Relaxed structures: LuTi on amorphous ZrO2

The learned potential PET-MAD made the oxide and the electrode by melting and quenching. DFT then relaxed the atoms toward forces of 0.1 eV/Å.

A periodic stack of oxide and electrode (Lu26O84Ti25Zr42), relaxed in r2SCAN:
177
Lattice="10.5 0 0 0 10.5 0 0 0 25.2228" pbc="T T T"
O 0.276 8.252 0.005
Zr 0.959 10.161 -0.002
Zr 6.915 8.455 0.268
Zr 4.322 10.431 0.319
Zr 8.27 1.708 0.514
Zr 3.904 3.301 0.688
O 0.618 5.106 0.904
O 6.114 6.578 1.013
O 7.617 3.686 1.104
O 7.293 10.399 1.126
O 2.078 2.508 1.183
O 5.063 8.809 1.242
O 2.574 10.123 1.332
Zr 10.305 6.778 1.407
O 10.019 2.639 1.471
O 4.939 1.589 1.576
O 8.418 8.135 1.608
O 3.958 4.838 1.974
O 2.139 7.295 1.975
O 0.238 10.449 2.041
Zr 4.302 7.075 2.158
O 8.149 1.55 2.705
O 9.019 5.601 2.665
Zr 8.784 9.812 2.702
Zr 1.08 1.927 2.832
Zr 8.538 3.632 3.042
Zr 1.737 8.975 3.043
O 10.298 7.923 3.237
Zr 6.181 1.172 3.37
O 3.77 8.621 3.461
O 6.422 3.423 3.712
O 5.166 6.301 3.75
O 2.708 2.995 3.821
O 7 9.836 3.858
Zr 4.393 4.472 3.985
O 1.776 0.466 4.143
O 10.301 2.968 4.061
Zr 8.956 6.697 4.434
O 4.561 0.641 4.483
O 9.545 10.192 4.633
O 8.523 4.598 5.055
O 1.82 8.514 5.119
O 7.126 1.463 5.331
Zr 4.098 9.242 5.348
Zr 3.15 1.784 5.399
O 3.242 5.329 5.421
O 4.766 3.16 5.633
O 10.352 6.768 5.776
O 7.785 7.765 5.757
Zr 7.794 10.085 5.857
Zr 6.913 3.42 5.998
Zr 0.747 10.122 5.985
Zr 10.282 3.346 6.121
Zr 1.89 6.624 6.224
O 1.067 1.743 6.329
O 5.799 9.694 6.61
O 6.12 5.346 6.729
O 3.773 7.677 6.716
O 2.903 10.444 6.675
O 1.037 4.704 6.799
Zr 5.903 7.479 6.936
O 8.603 2.819 7.086
O 9.508 9.761 7.095
Lu 4.083 4.445 7.276
Lu 9.316 7.537 7.542
Lu 2.254 1.352 8.387
Ti 6.033 10.284 8.518
Lu 3.024 8.582 8.575
Lu 1.077 4.763 8.955
Lu 6.634 5.455 8.989
Lu 8.471 2.806 9.216
Lu 9.764 10.246 9.255
Lu 4.887 2.87 10.027
Ti 7.756 8.246 10.006
Ti 3.724 5.821 10.075
Ti 0.721 7.513 10.062
Ti 5.394 8.2 10.287
Ti 9.271 5.835 10.392
Ti 4.241 0.209 10.627
Ti 7.082 0.437 10.877
Lu 0.679 2.354 11.128
Ti 3.099 7.559 11.583
Ti 1.66 9.889 11.552
Ti 1.078 5.494 12.091
Lu 6.697 5.999 12.067
Ti 9.617 7.813 12.189
Ti 9.513 0.179 12.371
Ti 3.05 1.927 12.562
Lu 8.624 3.476 12.761
Ti 5.737 1.925 12.919
Ti 3.898 9.802 13.017
Lu 4.01 4.728 13.139
Lu 6.869 9.057 13.105
Ti 1.483 7.818 13.721
Ti 1.106 3.526 14.21
Ti 9.919 5.972 14.213
Lu 1.341 0.558 14.415
Ti 7.778 1.028 14.605
Ti 9.637 8.947 14.682
Lu 4.5 7.518 14.797
Ti 3.851 2.504 14.982
Ti 6.479 3.515 14.954
Lu 7.284 6.409 15.226
Ti 5.186 10.488 15.176
Lu 2.083 5.712 16.097
Ti 7.524 9.389 16.184
Lu 9.104 4.03 16.613
Lu 2.623 9.234 16.695
Lu 9.76 0.695 16.942
Lu 9.836 7.452 17.323
Lu 2.004 2.388 17.391
Lu 5.019 4.797 17.409
Lu 6.319 1.526 17.472
O 10.27 2.759 18.021
Lu 5.512 8.184 18.004
O 1.248 6.67 18.056
O 7.662 7.894 18.299
O 9.258 5.522 18.367
O 3.485 8.915 18.7
O 5.228 3.196 18.873
Zr 0.768 4.76 19.006
O 10.064 0.193 19.119
O 3.058 1.476 19.147
O 4.919 6.322 19.077
O 7.784 1.66 19.195
Zr 2.979 6.85 19.211
Zr 8.052 9.765 19.241
O 5.958 10.077 19.224
O 9.582 8.248 19.866
Zr 9.723 2.123 19.965
Zr 8.349 6.521 19.959
Zr 4.149 10.477 20.05
Zr 3.417 3.306 20.065
O 2.308 5.208 20.446
Zr 6.53 2.891 20.495
O 10.15 4.028 20.61
O 7.286 4.818 20.579
Zr 0.505 9.594 20.643
O 1.849 8.005 20.666
O 6.753 7.436 20.962
O 4.804 1.523 21.369
O 2.421 10.315 21.378
O 0.062 1.053 21.509
O 7.819 10.187 21.457
O 8.384 2.399 21.602
O 4.637 9.054 21.573
O 4.862 4.093 21.664
O 2.359 3.027 21.858
O 9.163 6.318 21.907
Zr 5.882 5.854 22.007
Zr 9.132 4.198 22.415
O 3.895 6.527 22.376
Zr 2.858 8.348 22.431
Zr 6.527 8.916 22.446
O 10.473 9.305 22.597
Zr 2.326 5.089 22.655
Zr 2.637 1.31 22.79
Zr 9.008 0.644 22.878
O 7.181 4.518 23.138
O 1.463 6.97 23.134
Zr 5.737 2.632 23.209
O 0.423 4.636 23.251
Zr 9.891 7.478 23.447
O 6.349 7.034 23.606
O 8.197 8.848 23.752
O 7.22 1.445 23.906
O 2.741 9.743 23.999
O 1.226 1.46 24.131
O 9.339 2.877 24.086
O 5.622 9.639 24.124
O 4.097 1.651 24.216
O 2.684 4.094 24.397
O 5.36 4.094 24.716
O 9.547 0.357 24.862
O 8.888 6.291 24.882
Zr 0.657 3.463 25.046
Zr 7.067 5.224 25.151

A periodic stack of oxide and electrode (Lu26O84Ti25Zr42), relaxed in r2SCAN:
177
Lattice="10.5 0 0 0 10.5 0 0 0 24.8544" pbc="T T T"
O 3.901 10.06 0.045
Zr 7.498 2.308 0.176
Zr 1.961 5.432 0.157
Zr 5.904 6.064 0.167
O 0.256 0.68 0.379
O 5.591 1.496 0.689
Zr 1.7 2.172 0.772
O 3.918 5.979 0.836
O 8.038 0.464 0.896
O 6.254 4.116 0.958
O 7.688 6.523 1.249
O 2.045 7.706 1.288
O 6.204 8.924 1.312
O 10.494 5.901 1.373
Zr 4.598 3.228 1.75
O 2.136 4.003 1.812
Zr 8.769 4.851 1.785
O 9.044 8.819 1.769
O 3.245 1.351 2.003
O 8.565 2.659 2.034
Zr 5.142 0.008 2.158
Zr 9.653 0.444 2.197
Zr 0.242 7.645 2.519
O 0.734 1.762 2.675
O 5.579 6.725 2.652
Zr 3.58 7.277 2.751
O 3.638 9.272 2.768
Zr 7.32 7.919 2.912
O 0.692 9.661 2.948
O 5.569 1.986 3.127
O 9.952 4.224 3.515
O 4.363 4.269 3.503
Zr 2.241 0.401 3.632
O 7.376 4.574 3.613
O 1.774 6.287 3.573
O 6.501 9.687 3.606
Zr 1.401 4.203 3.767
O 9.253 7.206 3.782
O 8.703 0.745 4.062
Zr 8.436 2.844 4.149
O 2.508 2.594 4.498
Zr 5.77 5.59 4.478
O 4.298 0.505 4.679
O 4.079 6.843 4.734
O 6.974 7.155 4.84
Zr 4.592 2.641 4.917
Zr 6.72 0.142 5.363
O 6.81 2.252 5.525
O 1.399 0.536 5.593
O 9.742 2.548 5.746
Zr 2.336 6.859 5.761
O 1.47 4.689 5.862
Zr 8.787 7.215 5.931
O 5.108 4.392 5.994
O 8.244 9.304 5.995
Zr 9.801 0.309 6.129
O 0.362 7.241 6.357
Zr 3.314 10.257 6.399
Lu 1.547 2.509 6.661
O 3.748 1.933 6.797
O 8.65 5.315 6.773
O 5.587 10.104 6.991
O 2.842 8.387 7.079
Lu 8.261 2.812 7.402
Lu 0.206 5.291 7.712
Lu 4.543 4.928 7.958
Lu 0.792 8.582 8.117
Lu 7.483 9.157 8.192
Ti 7.643 5.901 8.411
Lu 5.055 1.253 8.466
Ti 4.137 8.636 8.887
Ti 9.801 0.792 9.043
Ti 9.387 6.977 9.863
Lu 2.244 0.245 10.064
Lu 6.603 3.827 10.148
Ti 5.295 6.911 10.186
Lu 2.62 3.546 10.36
Lu 1.988 6.673 10.519
Lu 9.775 3.833 10.683
Ti 6.237 9.432 10.911
Ti 7.95 1.372 11.329
Lu 9.702 9.372 11.433
Lu 4.761 1.619 11.684
Ti 3.73 8.6 11.824
Lu 7.495 6.586 11.911
Ti 4.881 5.029 12.167
Ti 10.224 6.598 12.611
Lu 0.95 1.387 12.693
Ti 7.464 3.608 13.019
Ti 6.685 10.232 13.212
Ti 3.081 3.496 13.407
Ti 2.976 6.301 13.535
Ti 5.521 7.634 13.807
Lu 0.103 4.207 14.033
Lu 1.247 8.689 14.033
Ti 8.654 8.455 14.207
Lu 3.746 0.054 14.366
Ti 5.851 2.149 14.43
Lu 8.863 1.322 14.639
Ti 8.003 5.75 14.624
Ti 5.216 4.936 14.82
Ti 1.847 2.327 15.536
Lu 6.483 9.835 16.061
Ti 4.451 2.624 16.429
Ti 7.073 3.684 16.381
Lu 2.344 4.999 16.422
Lu 10.32 6.847 16.516
Lu 3.737 7.91 16.474
Lu 0.646 10.451 16.828
Ti 10.186 3.411 16.939
Lu 6.859 6.719 17.077
O 8.355 2.662 17.428
Ti 3.619 0.188 17.575
O 7.288 10.2 18.027
Ti 2.19 2.686 18.235
O 4.846 6.691 18.172
Zr 6.322 1.539 18.411
O 0.772 7.205 18.44
O 4.223 2.402 18.511
O 2.568 4.78 18.605
Zr 4.903 4.659 18.67
O 10.429 10.033 18.844
O 0.028 3.275 18.986
O 7.404 7.734 19.011
O 4.795 0.03 19.16
Zr 5.362 8.554 19.221
Zr 8.212 3.59 19.354
Zr 0.74 5.359 19.481
Zr 1.813 8.775 19.483
O 9.111 5.457 19.58
Zr 8.518 9.584 19.59
O 8.432 1.446 19.772
Zr 0.339 1.351 20.025
O 6.586 4.832 20.103
O 2.159 2.553 20.346
O 3.635 8.257 20.378
Zr 3.702 1.152 20.512
O 5.971 2.008 20.571
O 1.827 0.002 20.695
Zr 7.815 6.526 20.736
O 4.157 4.845 20.763
O 9.272 8.01 20.776
O 6.838 9.756 20.844
O 1.512 6.997 20.964
O 5.837 7.264 21.15
O 9.456 0.075 21.445
O 0.598 4.605 21.541
O 8.034 3.397 21.585
Zr 3.475 6.525 21.598
Zr 7.569 1.161 21.813
Zr 5.729 3.818 21.815
O 0.238 2.22 22.016
O 3.983 2.603 22.128
O 4.367 0.013 22.168
Zr 2.065 3.349 22.379
Zr 5.642 8.886 22.421
O 8.999 6.015 22.46
Zr 10.41 7.577 22.482
Zr 9.547 3.932 22.841
O 1.329 9.281 22.98
O 2.832 5.145 23.106
Zr 0.135 0.456 23.175
O 6.261 2.314 23.234
O 5.837 5.175 23.246
O 3.941 7.76 23.2
O 6.847 10.275 23.378
O 8.813 1.758 23.502
O 2.095 1.408 23.588
O 9.436 8.949 23.644
Zr 4.383 1.305 23.82
O 6.604 7.71 23.847
O 1.169 6.91 23.899
O 0.88 3.736 24.243
Zr 2.576 8.659 24.357
O 8.643 4.123 24.699
O 3.556 2.987 24.815
Zr 7.804 9.099 24.817

A periodic stack of oxide and electrode (Lu26O84Ti25Zr42), relaxed in r2SCAN:
177
Lattice="10.5 0 0 0 10.5 0 0 0 24.9816" pbc="T T T"
O 4.995 2.234 0.073
Zr 9.405 8.732 0.227
Zr 7.511 5.4 0.35
Zr 4.2 7.085 0.413
O 5.444 8.74 0.379
O 3.097 0.171 0.528
Zr 10.371 3.699 0.549
O 9.052 2.023 0.674
O 1.559 2.344 0.757
O 2.414 7.933 0.924
O 0.498 10.126 1.042
Zr 6.952 2.006 1.085
O 7.944 7.426 1.068
O 5.731 6.02 1.253
O 1.409 4.691 1.381
O 10.376 7.531 1.615
O 5.817 0.454 1.693
O 8.444 9.923 1.691
O 6.801 3.911 1.805
O 9.03 4.941 1.849
O 3.787 3.587 2.011
Zr 6.637 9.086 2.111
Zr 2.334 9.656 2.063
Zr 1.506 6.457 2.227
Zr 9.908 0.902 2.394
O 3.632 6.419 2.533
O 10.386 2.91 2.792
Zr 5.128 4.848 2.861
Zr 8.859 6.793 2.941
O 4.215 9.205 3.036
O 7.977 1.697 3.068
Zr 2.109 2.929 3.053
O 1.553 0.78 3.196
O 6.817 7.462 3.387
Zr 8.329 3.693 3.539
O 1.827 8.169 3.648
O 0.196 6.09 3.716
O 6.215 3.55 4.117
O 6.735 9.919 4.081
O 2.246 4.493 4.202
O 9.798 0.2 4.278
O 3.802 1.908 4.285
Zr 3.779 7.473 4.378
O 8.211 5.464 4.495
Zr 4.679 0.061 4.577
O 9.132 8.023 4.615
O 4.866 5.779 4.762
Zr 8.096 0.892 5.236
Zr 0.52 7.449 5.232
Zr 7.144 8.12 5.334
Zr 1.059 0.509 5.433
O 8.684 2.953 5.511
O 1.056 2.548 5.65
O 5.087 8.476 5.607
O 2.996 10.064 5.593
Zr 5.048 3.001 5.673
O 5.951 1.122 5.856
O 2.576 6.99 5.979
Zr 1.602 4.459 6.234
O 0.647 9.122 6.382
O 0.024 5.956 6.527
O 7.781 9.691 6.507
Zr 8.339 4.92 6.627
O 3.586 4.043 6.697
O 6.373 4.183 6.78
O 7.111 6.742 6.885
Lu 4.929 5.91 7.069
Lu 10.009 2.373 7.412
Lu 2.709 8.87 7.441
Lu 9.571 9.702 7.839
Lu 6.218 0.103 7.912
Ti 6.537 3.209 8.519
Lu 3.516 2.887 8.581
Lu 0.048 6.349 8.771
Ti 7.378 6.937 8.902
Ti 1.063 0.79 9.453
Ti 8.482 4.29 9.732
Ti 4.885 7.749 9.688
Ti 8.695 1.226 9.787
Ti 1.037 3.698 9.876
Ti 2.886 5.826 9.875
Lu 3.915 10.395 10.344
Ti 5.803 5.212 10.447
Ti 1.729 8.373 10.54
Ti 7.173 9.413 10.549
Ti 6.571 1.764 10.935
Ti 9.937 9.158 11.005
Lu 3.461 2.927 11.743
Ti 0.885 5.849 11.663
Lu 8.409 6.428 11.753
Ti 1.395 0.523 11.981
Lu 9.872 2.841 12.185
Ti 5.79 7.836 12.275
Ti 7.091 3.769 12.516
Ti 8.405 0.105 12.557
Lu 3.774 5.894 12.751
Lu 5.395 0.213 13.149
Lu 2.62 8.767 13.361
Lu 10.169 7.757 14.031
Ti 6.473 5.878 14.192
Ti 7.371 8.691 14.319
Ti 2.881 1.057 14.452
Ti 7.907 1.841 14.521
Lu 1.484 3.848 14.455
Ti 8.845 4.606 14.492
Lu 0.091 0.59 14.626
Lu 4.977 3.099 14.619
Ti 4.95 7.932 14.884
Lu 3.809 5.585 16.233
Lu 5.351 10.453 16.362
Ti 2.904 2.019 16.908
Lu 7.159 3.615 16.92
Lu 7.335 6.96 16.874
Lu 1.932 9.415 16.886
Lu 0.367 6.174 16.972
Lu 8.973 9.722 17.03
Lu 10.327 2.825 17.158
O 1.999 7.236 18.061
O 7.952 5.259 18.227
O 4.854 9.541 18.239
O 0.268 9.422 18.363
O 0.378 4.564 18.496
O 4.038 5.505 18.523
O 6.159 7.198 18.736
O 3.478 2.426 18.812
Zr 2.443 4.123 18.813
Zr 4.008 7.632 18.75
O 6.412 3.243 18.983
O 8.256 10.484 18.992
O 9.253 2.445 19.112
Zr 3.803 0.517 19.392
Zr 6.069 5.242 19.402
Zr 6.627 9.176 19.436
Zr 10.331 0.61 19.616
O 2.701 9.158 19.721
Zr 9.36 5.327 19.787
Zr 0.803 7.904 19.757
O 5.817 0.582 19.995
Zr 7.464 1.79 19.966
O 1.304 1.691 20.477
O 4.97 8.309 20.724
O 2.586 4.308 20.914
O 7.544 5.148 20.869
O 0.309 9.525 20.923
O 9.809 7.027 21.099
O 7.543 8.544 21.148
O 5.102 5.543 21.217
O 8.865 0.686 21.449
O 10.263 4.413 21.435
O 2.067 7.08 21.488
O 7.259 2.582 21.845
Zr 3.224 8.915 21.844
Zr 1.31 3.074 21.911
Zr 9.276 9.073 22.135
Zr 3.432 5.557 22.418
Zr 6.432 4.352 22.486
Zr 6.191 8.067 22.649
Zr 0.102 6.005 22.779
O 5.029 9.791 22.868
O 4.549 3.88 23.024
O 2.115 9.948 23.085
O 4.14 7.42 23.209
Zr 8.512 1.684 23.291
O 2.532 2.132 23.327
O 1.624 4.776 23.303
O 10.447 2.492 23.537
O 6.654 6.153 23.557
O 10.355 7.883 23.562
O 7.828 8.7 23.668
O 9.775 10.441 23.773
O 7.429 3.588 24.23
Zr 1.247 0.736 24.277
O 7.018 0.83 24.316
O 9.544 5.25 24.326
Zr 4.98 0.194 24.658
O 3.554 5.389 24.659
Zr 3.377 3.356 24.819
